Relaxed surfaces of KSe25Sc17 (P1)

Miller indices refer to the conventional cell with roughly a = 6.7 Å, b = 10.2 Å, c = 17.6 Å, alpha = 92.3°, beta = 97.2°, gamma = 70.9°. A slab's termination, or an adsorbate's site, needn't be the most stable one. Unless it was free, the lattice is the bulk crystal's, which may come from another functional.

A (001) slab (2 K, 34 Sc and 50 Se atoms), relaxed in r2SCAN with the first 44 atoms held:
86
Lattice="10.211 0 0 -4.349 12.6471 0 0 0 33.0523" pbc="T T F"
Se 3.665 1.22 13.429
Se 7.323 2.514 13.449
Se 0.708 3.779 13.438
Se 4.423 5.087 13.429
Se 1.491 7.544 13.429
Se 5.148 8.838 13.449
Se -1.467 10.102 13.438
Se 2.248 11.41 13.429
Se 8.036 6.32 13.462
Se 5.862 12.643 13.462
Sc 5.802 0.855 15.061
Sc -0.68 2.131 15.11
Sc 6.542 4.586 15.081
Sc 0.055 5.869 15.075
Sc 3.628 7.179 15.061
Sc -2.855 8.454 15.11
Sc 4.367 10.909 15.081
Sc -2.12 12.192 15.075
Se 8.031 0.408 16.597
Se 1.459 1.613 16.592
Se 5.098 2.932 16.573
Se 8.755 4.225 16.556
Se 2.224 5.501 16.584
Se 5.857 6.732 16.597
Se -0.715 7.937 16.592
Se 2.923 9.256 16.573
Se 6.581 10.548 16.556
Se 0.05 11.824 16.584
Sc 3.67 1.259 18.133
Sc 4.388 4.991 18.141
Sc 1.496 7.582 18.133
Sc 2.214 11.314 18.141
Sc 0.024 0.007 18.226
Sc -2.151 6.331 18.226
Se 5.812 0.754 19.712
Se 2.984 3.332 19.717
Se 6.578 4.608 19.702
Se 0.034 5.88 19.701
Se 3.638 7.078 19.712
Se 0.809 9.656 19.717
Se 4.403 10.932 19.702
Se -2.14 12.203 19.701
Se 9.516 2.011 19.758
Se 7.341 8.334 19.758
K -4.337 12.62 8.066
Se 5.837 0.845 10.329
Se -0.703 2.091 10.341
Se 2.923 3.358 10.337
Se 6.587 4.6 10.326
Se 0.02 5.905 10.324
Se 3.65 7.174 10.322
Se -2.883 8.415 10.33
Se 0.755 9.695 10.335
Se 4.404 10.927 10.342
Se -2.145 12.225 10.342
Sc 7.991 0.388 11.702
Sc 1.5 1.709 11.748
Sc 5.093 2.958 11.709
Sc -1.412 4.228 11.681
Sc 2.206 5.487 11.714
Sc 5.828 6.695 11.651
Sc -0.69 8.014 11.698
Sc 2.9 9.249 11.721
Sc -3.575 10.495 11.713
Sc 0.058 11.802 11.734
Sc 8.809 4.074 21.411
Sc 5.9 6.681 21.415
Sc -0.725 7.925 21.417
Sc -3.595 10.453 21.382
Sc 8.094 0.373 21.459
Sc 1.437 1.605 21.461
Sc 5.117 2.901 21.479
Sc 2.233 5.438 21.484
Sc 2.916 9.231 21.466
Sc 0.072 11.796 21.476
Se 3.664 1.218 22.831
Se 7.322 2.478 22.807
Se 0.753 3.742 22.808
Se 4.419 5.018 22.83
Se -2.135 6.209 22.824
Se 1.477 7.543 22.825
Se 5.138 8.802 22.797
Se -1.419 10.069 22.795
Se 2.235 11.329 22.83
Se -4.305 12.521 22.835
K -2.871 8.358 25.075

A (001) slab (1 K, 17 Sc and 25 Se atoms), relaxed in r2SCAN with the first 17 atoms held:
43
Lattice="6.687 0 0 3.3205 9.656 0 0 0 30.5083" pbc="T T F"
Sc 1.155 1.96 12.531
Sc 7.765 5.765 12.517
Sc 4.478 7.678 12.537
Sc 4.451 0.05 12.566
Se 5.636 1.905 14.048
Se 2.209 3.892 14.04
Se 5.572 5.774 14.029
Se 5.539 9.653 14.012
Se 8.912 7.728 14.053
Sc 6.69 3.88 15.589
Sc 3.394 5.773 15.597
Sc 6.688 0.025 15.682
Se 1.138 1.944 17.157
Se 4.506 3.905 17.173
Se 7.864 5.742 17.168
Se 4.468 7.719 17.158
Se 7.88 9.652 17.214
Se 4.494 0.01 7.789
Se 1.106 1.945 7.792
Se 4.446 3.864 7.806
Se 7.774 5.785 7.79
Se 4.483 7.724 7.791
Sc 2.268 0.043 9.102
Sc 5.566 1.953 9.145
Sc 8.94 7.693 9.091
Sc 2.209 3.872 9.167
Sc 5.548 5.773 9.15
Se 3.343 1.883 10.903
Se 6.725 3.861 10.902
Se 3.303 5.852 10.894
Se 6.688 7.743 10.919
Se 3.322 9.655 10.932
Sc 2.35 -0.001 18.794
Sc 5.638 1.913 18.852
Sc 2.25 3.9 18.904
Sc 5.593 5.762 18.897
Sc 8.971 7.742 18.854
Se 0.136 0.003 20.273
Se 3.385 1.934 20.254
Se 6.722 3.856 20.289
Se 3.381 5.803 20.289
Se 6.718 7.721 20.254
K 4.553 0.005 22.42

A (010) slab (2 K, 34 Sc and 50 Se atoms), relaxed in r2SCAN with the first 35 atoms held:
86
Lattice="6.687 0 0 2.1634 17.4923 0 0 0 32.9859" pbc="T T F"
K 3.343 0.054 13.587
Se 5.61 2.499 13.583
Sc 1.147 3.939 13.582
Se 3.356 5.569 13.58
Sc 5.485 7.1 13.608
Se 7.703 8.771 13.581
Sc 3.248 10.217 13.634
Se 5.487 11.864 13.583
Sc 7.742 13.63 13.621
Se 3.277 14.992 13.597
Se 2.188 2.525 15.511
Sc 4.437 3.893 15.476
Se 6.622 5.625 15.527
Se 4.433 8.734 15.488
Sc 6.639 10.251 15.544
Se 2.141 11.888 15.482
Sc 4.359 13.605 15.55
Se 6.595 14.995 15.526
Se 5.519 2.495 17.436
Se 5.522 11.897 17.447
Se 3.253 14.991 17.444
Sc 1.05 3.844 17.48
Se 3.303 5.609 17.488
Sc 5.487 7.193 17.464
Se 7.692 8.741 17.476
Sc 7.708 13.61 17.469
Sc 4.393 3.851 19.348
Se 6.66 5.613 19.325
Sc 6.562 10.265 19.349
Sc 4.356 13.621 19.344
Se 2.178 2.493 19.388
Sc 2.191 7.185 19.356
Se 4.369 8.753 19.358
Se 2.112 11.896 19.42
Se 6.578 15.001 19.375
Se 2.394 3.02 7.386
Se 6.478 14.728 7.479
Se 2.325 11.99 7.745
Se 6.627 5.699 7.777
Se 4.16 8.59 7.771
Sc 4.536 4.025 8.094
Sc 4.349 13.599 8.094
Sc 2.069 7.177 8.236
Sc 7.668 13.679 9.429
Sc 1.194 3.81 9.53
Sc 3.201 10.355 9.525
Se 5.624 2.466 9.717
Sc 5.502 7.267 9.69
Se 7.618 8.895 9.668
Se 3.327 5.612 9.848
Se 5.474 11.899 9.784
Se 3.208 15.105 9.779
Se 2.209 2.542 11.606
Se 6.619 5.631 11.629
Sc 4.39 13.687 11.635
Se 6.65 14.949 11.621
Sc 4.485 3.883 11.739
Se 4.367 8.765 11.66
Sc 6.615 10.282 11.672
Se 2.176 11.861 11.668
Sc 3.292 10.242 21.206
Sc 7.685 13.648 21.225
Se 5.505 2.559 21.347
Sc 1.074 3.882 21.302
Se 3.246 5.619 21.296
Se 7.738 8.72 21.298
Se 5.497 11.875 21.334
Se 3.247 14.973 21.352
Se 4.443 8.673 23.131
Se 2.123 11.875 23.142
Se 2.283 2.405 23.187
Se 6.665 5.59 23.208
Se 6.468 15.05 23.233
Sc 6.649 10.186 23.315
K 6.591 0.076 23.428
Sc 2.189 7.025 23.372
Sc 4.223 13.667 23.432
Sc 4.504 3.886 23.462
Sc 3.369 10.242 24.792
Sc 7.564 13.472 24.845
Sc 1.111 3.925 24.854
Se 3.16 5.522 25.208
Se 1.262 8.852 25.192
Se 5.467 11.814 25.197
Se 5.684 2.667 25.393
Se 2.977 14.678 25.456
